Relaxed surfaces of Hf8C3N4 (C2/m)

Miller indices refer to the conventional cell with roughly a = 9.2 Å, b = 9.2 Å, c = 6.5 Å, beta = 134.9°. A slab's termination, or an adsorbate's site, needn't be the most stable one. Unless it was free, the lattice is the bulk crystal's, which may come from another functional.

A (001) slab (6 C, 16 Hf and 8 N atoms), relaxed in r2SCAN with the first 15 atoms held:
30
Lattice="6.4606 0 0 -0.016 6.4606 0 0 0 21.9255" pbc="T T F"
C 4.832 1.619 6.145
C 1.607 4.836 6.145
N 4.826 4.838 6.291
Hf 6.405 6.421 6.338
Hf 3.258 3.266 6.371
Hf 6.404 3.277 6.369
Hf 3.262 6.412 6.369
C 0 0 8.542
N 3.23 0 8.542
Hf 4.854 1.603 8.542
N -0.008 3.23 8.542
N 3.222 3.23 8.542
Hf 1.591 4.858 8.542
Hf 4.839 4.851 8.489
Hf 1.605 1.609 8.596
Hf 0.013 0.013 10.793
Hf 3.217 0.018 10.786
Hf 0.01 3.217 10.786
Hf 3.222 3.23 10.791
N 1.614 1.618 10.853
C 4.843 1.618 10.875
C 1.606 4.847 10.875
Hf 1.625 1.629 13.012
Hf 4.84 1.626 13.024
Hf 1.614 4.844 13.024
N 3.233 0.004 13.14
N -0.003 3.233 13.14
Hf 4.831 4.843 13.102
N 0.004 0.004 13.196
C 3.227 3.235 13.222

A (001) slab (6 C, 16 Hf and 8 N atoms), relaxed in r2SCAN with the first 15 atoms held:
30
Lattice="6.4606 0 0 -0.016 6.4606 0 0 0 21.9255" pbc="T T F"
N 0 0 6.217
C 3.226 3.234 6.193
N 3.233 0.002 6.271
N -0.006 3.233 6.271
Hf 4.83 4.841 6.33
Hf 1.622 1.626 6.401
Hf 4.838 1.624 6.407
Hf 1.612 4.842 6.407
Hf 0.031 0.031 8.596
Hf 3.199 0.036 8.593
N 1.614 1.618 8.593
C 4.844 1.618 8.593
Hf 0.029 3.199 8.593
Hf 3.197 3.205 8.591
C 1.606 4.848 8.593
Hf 1.598 1.602 10.817
Hf 4.853 1.6 10.843
Hf 1.588 4.857 10.843
Hf 4.843 4.855 10.839
C 0.001 0.001 10.894
N 3.227 0.003 10.903
N -0.005 3.227 10.903
N 3.22 3.228 10.915
Hf 3.262 3.27 13.042
Hf 6.398 3.281 13.041
Hf 3.265 6.406 13.041
N 4.824 4.835 13.08
Hf 6.4 6.415 13.07
C 4.83 1.618 13.265
C 1.606 4.834 13.265

A (001) slab with H added as an adsorbate (6 C, 1 H, 16 Hf and 8 N atoms), relaxed in r2SCAN with the first 15 atoms held:
31
Lattice="6.4606 0 0 -0.016 6.4606 0 0 0 21.9255" pbc="T T F"
N 0 0 6.217
C 3.226 3.234 6.193
N 3.233 0.002 6.271
N -0.006 3.233 6.271
Hf 4.83 4.841 6.33
Hf 1.622 1.626 6.401
Hf 4.838 1.624 6.407
Hf 1.612 4.842 6.407
Hf 0.031 0.031 8.596
Hf 3.199 0.036 8.593
N 1.614 1.618 8.593
C 4.844 1.618 8.593
Hf 0.029 3.199 8.593
Hf 3.197 3.205 8.591
C 1.606 4.848 8.593
Hf 1.599 1.603 10.79
Hf 4.853 1.602 10.836
Hf 1.59 4.857 10.836
Hf 4.843 4.855 10.827
C 0 0 10.898
N 3.229 0.003 10.906
N -0.005 3.229 10.906
N 3.221 3.229 10.918
H 1.616 1.62 13.004
Hf 3.272 3.28 13.039
Hf 6.384 3.293 13.038
Hf 3.277 6.392 13.038
N 4.824 4.835 13.083
Hf 6.387 6.403 13.067
C 4.829 1.617 13.274
C 1.605 4.833 13.274

A (001) slab with H added as an adsorbate (6 C, 1 H, 16 Hf and 8 N atoms), relaxed in r2SCAN with the first 15 atoms held:
31
Lattice="6.4606 0 0 -0.016 6.4606 0 0 0 21.9255" pbc="T T F"
C 4.832 1.619 6.145
C 1.607 4.836 6.145
N 4.826 4.838 6.291
Hf 6.405 6.421 6.338
Hf 3.258 3.266 6.371
Hf 6.404 3.277 6.369
Hf 3.262 6.412 6.369
C 0 0 8.542
N 3.23 0 8.542
Hf 4.854 1.603 8.542
N -0.008 3.23 8.542
N 3.222 3.23 8.542
Hf 1.591 4.858 8.542
Hf 4.839 4.851 8.489
Hf 1.605 1.609 8.596
Hf 0.018 0.018 10.792
Hf 3.207 0.028 10.778
Hf 0.02 3.207 10.778
Hf 3.211 3.219 10.787
N 1.613 1.617 10.862
C 4.844 1.62 10.884
C 1.608 4.848 10.884
Hf 1.626 1.63 13.011
Hf 4.841 1.625 13.021
Hf 1.613 4.845 13.021
N 0.01 0.01 13.122
N 3.234 0.006 13.109
N -0.002 3.234 13.109
C 3.23 3.238 13.16
Hf 4.833 4.845 13.374
H 4.944 4.956 15.234

A (001) slab with H added as an adsorbate (6 C, 1 H, 16 Hf and 8 N atoms), relaxed in r2SCAN with the first 15 atoms held:
31
Lattice="6.4606 0 0 -0.016 6.4606 0 0 0 21.9255" pbc="T T F"
N 0 0 6.217
C 3.226 3.234 6.193
N 3.233 0.002 6.271
N -0.006 3.233 6.271
Hf 4.83 4.841 6.33
Hf 1.622 1.626 6.401
Hf 4.838 1.624 6.407
Hf 1.612 4.842 6.407
Hf 0.031 0.031 8.596
Hf 3.199 0.036 8.593
N 1.614 1.618 8.593
C 4.844 1.618 8.593
Hf 0.029 3.199 8.593
Hf 3.197 3.205 8.591
C 1.606 4.848 8.593
Hf 1.606 1.605 10.787
Hf 4.854 1.588 10.839
Hf 1.59 4.858 10.841
Hf 4.842 4.862 10.831
C 0.005 0 10.91
N 3.227 0 10.916
N 3.229 3.233 10.914
N 6.448 3.23 10.904
Hf 3.275 3.262 13.035
Hf 6.381 3.272 13.033
N 4.823 4.822 13.045
Hf 3.215 6.41 13.077
Hf 6.438 6.41 13.103
C 4.83 1.609 13.286
C 1.602 4.743 13.258
H 1.633 0.924 14.011

A (001) slab with C added as an adsorbate (7 C, 16 Hf and 8 N atoms), relaxed in r2SCAN with the first 15 atoms held:
31
Lattice="6.4606 0 0 -0.016 6.4606 0 0 0 21.9255" pbc="T T F"
N 0 0 6.217
C 3.226 3.234 6.193
N 3.233 0.002 6.271
N -0.006 3.233 6.271
Hf 4.83 4.841 6.33
Hf 1.622 1.626 6.401
Hf 4.838 1.624 6.407
Hf 1.612 4.842 6.407
Hf 0.031 0.031 8.596
Hf 3.199 0.036 8.593
N 1.614 1.618 8.593
C 4.844 1.618 8.593
Hf 0.029 3.199 8.593
Hf 3.197 3.205 8.591
C 1.606 4.848 8.593
Hf 4.853 1.603 10.833
Hf 1.591 4.857 10.833
N 3.227 0.004 10.947
Hf 1.598 1.602 10.857
N -0.004 3.227 10.947
Hf 4.844 4.856 10.862
C 6.441 6.457 10.918
N 3.222 3.23 10.954
N 4.826 4.838 13.047
Hf 0.004 0.004 13.087
Hf 3.219 0.01 13.075
Hf 0.002 3.219 13.075
Hf 3.215 3.223 13.071
C 1.615 1.619 13.16
C 4.837 1.619 13.213
C 1.607 4.841 13.213
